Relaxed structures: P-3m1 SrZn2P2(0001) on P63/mmc GaS(0001)

3 cells of SrZn2P2(0001) on 4 of GaS(0001), with [01-10] along [11-20]; the film is strained by +1.6% and +1.6% in the plane and −0.8% along its normal. The learned potential PET-MAD placed the film on the substrate, for up to three pairs of terminations. DFT then relaxed up to 6 Å on each side of the interface, with the rest of the substrate held and the rest of the film rigid, and the same atoms of each slab alone.

The interface (24 Ga, 24 P, 24 S, 12 Sr and 24 Zn atoms), relaxed in r2SCAN+rVV10:
108
Lattice="7.1568 0 0 -3.5784 6.198 0 0 0 64" pbc="T T F"
S 0 2.069 7.564
S 3.578 2.069 7.564
S -1.789 5.168 7.564
S 1.789 5.168 7.564
Ga 1.789 1.036 8.645
Ga 5.368 1.036 8.645
Ga 0 4.135 8.645
Ga 3.578 4.135 8.645
Ga 1.791 1.032 11.09
Ga 5.37 1.032 11.09
Ga 0.002 4.131 11.09
Ga 3.58 4.131 11.09
S 0 2.066 12.166
S 3.578 2.066 12.166
S -1.789 5.165 12.166
S 1.789 5.165 12.166
S 1.789 1.033 15.318
S 5.368 1.033 15.318
S 0 4.132 15.318
S 3.578 4.132 15.318
Ga 0 2.066 16.391
Ga 3.578 2.066 16.391
Ga -1.789 5.165 16.391
Ga 1.789 5.165 16.391
Ga 0 2.066 18.828
Ga 3.578 2.066 18.828
Ga -1.789 5.165 18.828
Ga 1.789 5.165 18.828
S 1.789 1.033 19.902
S 5.368 1.033 19.902
S 0 4.132 19.902
S 3.578 4.132 19.902
S 0 2.066 23.053
S 3.578 2.066 23.053
S -1.789 5.165 23.053
S 1.789 5.165 23.053
Ga 1.787 1.037 24.122
Ga 5.375 1.032 24.126
Ga -0.003 4.13 24.126
Ga 3.576 4.132 24.115
Ga 3.572 4.131 26.542
Ga 1.794 1.043 26.557
Ga 5.386 1.023 26.564
Ga -0.007 4.14 26.564
S 3.601 2.06 27.612
S -1.809 5.177 27.619
S 1.784 5.154 27.637
S 0.012 2.08 27.66
Zn 0.253 2.328 30.63
Zn 3.837 0.269 30.719
Zn 3.84 4.401 30.722
P 6.222 0.266 31.07
P 2.636 2.338 31.078
P -0.927 4.396 31.074
Sr 1.448 0.276 33.093
Sr 5.039 2.334 33.093
Sr 1.447 4.393 33.1
P 3.837 0.269 35.024
P 0.259 2.334 35.03
P 3.838 4.4 35.024
Zn 6.223 0.269 35.682
Zn 2.645 2.335 35.682
Zn -0.934 4.401 35.682
Zn 3.84 0.267 37.523
Zn 0.262 2.332 37.523
Zn 3.84 4.398 37.523
P 6.225 0.268 38.179
P 2.647 2.333 38.179
P -0.931 4.399 38.179
Sr 1.454 0.268 40.114
Sr 5.032 2.334 40.114
Sr 1.454 4.4 40.114
P 3.839 0.269 42.051
P 0.261 2.335 42.051
P 3.839 4.401 42.051
Zn 6.223 0.269 42.705
Zn 2.645 2.335 42.705
Zn -0.934 4.401 42.705
Zn 3.84 0.267 44.546
Zn 0.262 2.332 44.546
Zn 3.84 4.398 44.546
P 6.225 0.268 45.201
P 2.647 2.333 45.201
P -0.931 4.399 45.201
Sr 1.454 0.268 47.137
Sr 5.032 2.334 47.137
Sr 1.454 4.4 47.137
P 3.839 0.269 49.073
P 0.261 2.335 49.073
P 3.839 4.401 49.073
Zn 6.223 0.269 49.727
Zn 2.645 2.335 49.727
Zn -0.934 4.401 49.727
Zn 3.84 0.267 51.568
Zn 0.262 2.332 51.568
Zn 3.84 4.398 51.568
P 6.225 0.267 52.221
P 2.647 2.333 52.221
P -0.932 4.399 52.221
Sr 1.452 0.268 54.138
Sr 5.03 2.334 54.138
Sr 1.452 4.4 54.138
P 3.836 0.266 56.185
P 0.257 2.332 56.185
P 3.836 4.398 56.185
Zn 6.221 0.267 56.516
Zn 2.643 2.333 56.516
Zn -0.936 4.399 56.516

The strained slab of P-3m1 SrZn2P2(0001) alone (24 P, 12 Sr and 24 Zn atoms), relaxed in r2SCAN+rVV10:
60
Lattice="7.1568 0 0 -3.5784 6.198 0 0 0 40.32" pbc="T T F"
Zn 3.845 0.277 7.269
Zn 0.266 2.342 7.27
Zn 3.844 4.408 7.269
P 6.229 0.274 7.6
P 2.651 2.341 7.6
P -0.928 4.408 7.601
Sr 1.458 0.274 9.644
Sr 5.037 2.341 9.646
Sr 1.457 4.406 9.645
P 3.845 0.275 11.562
P 0.267 2.341 11.563
P 3.845 4.407 11.562
Zn 6.23 0.275 12.216
Zn 2.652 2.341 12.216
Zn -0.926 4.407 12.216
Zn 3.847 0.273 14.057
Zn 0.269 2.339 14.057
Zn 3.847 4.405 14.057
P 6.232 0.274 14.713
P 2.654 2.34 14.713
P -0.924 4.406 14.713
Sr 1.461 0.275 16.649
Sr 5.04 2.341 16.649
Sr 1.461 4.406 16.649
P 3.846 0.276 18.585
P 0.268 2.342 18.585
P 3.846 4.408 18.585
Zn 6.23 0.275 19.239
Zn 2.652 2.341 19.239
Zn -0.926 4.407 19.239
Zn 3.847 0.273 21.08
Zn 0.269 2.339 21.08
Zn 3.847 4.405 21.08
P 6.232 0.274 21.735
P 2.654 2.34 21.735
P -0.924 4.406 21.735
Sr 1.461 0.275 23.671
Sr 5.04 2.341 23.671
Sr 1.461 4.406 23.671
P 3.846 0.276 25.608
P 0.268 2.342 25.608
P 3.846 4.408 25.608
Zn 6.23 0.275 26.261
Zn 2.652 2.341 26.261
Zn -0.926 4.407 26.261
Zn 3.847 0.273 28.102
Zn 0.269 2.339 28.102
Zn 3.847 4.405 28.102
P 6.232 0.274 28.755
P 2.654 2.34 28.755
P -0.924 4.405 28.755
Sr 1.459 0.275 30.672
Sr 5.037 2.341 30.672
Sr 1.459 4.407 30.672
P 3.843 0.273 32.719
P 0.264 2.339 32.719
P 3.843 4.405 32.719
Zn 6.228 0.274 33.051
Zn 2.65 2.34 33.051
Zn -0.929 4.406 33.051
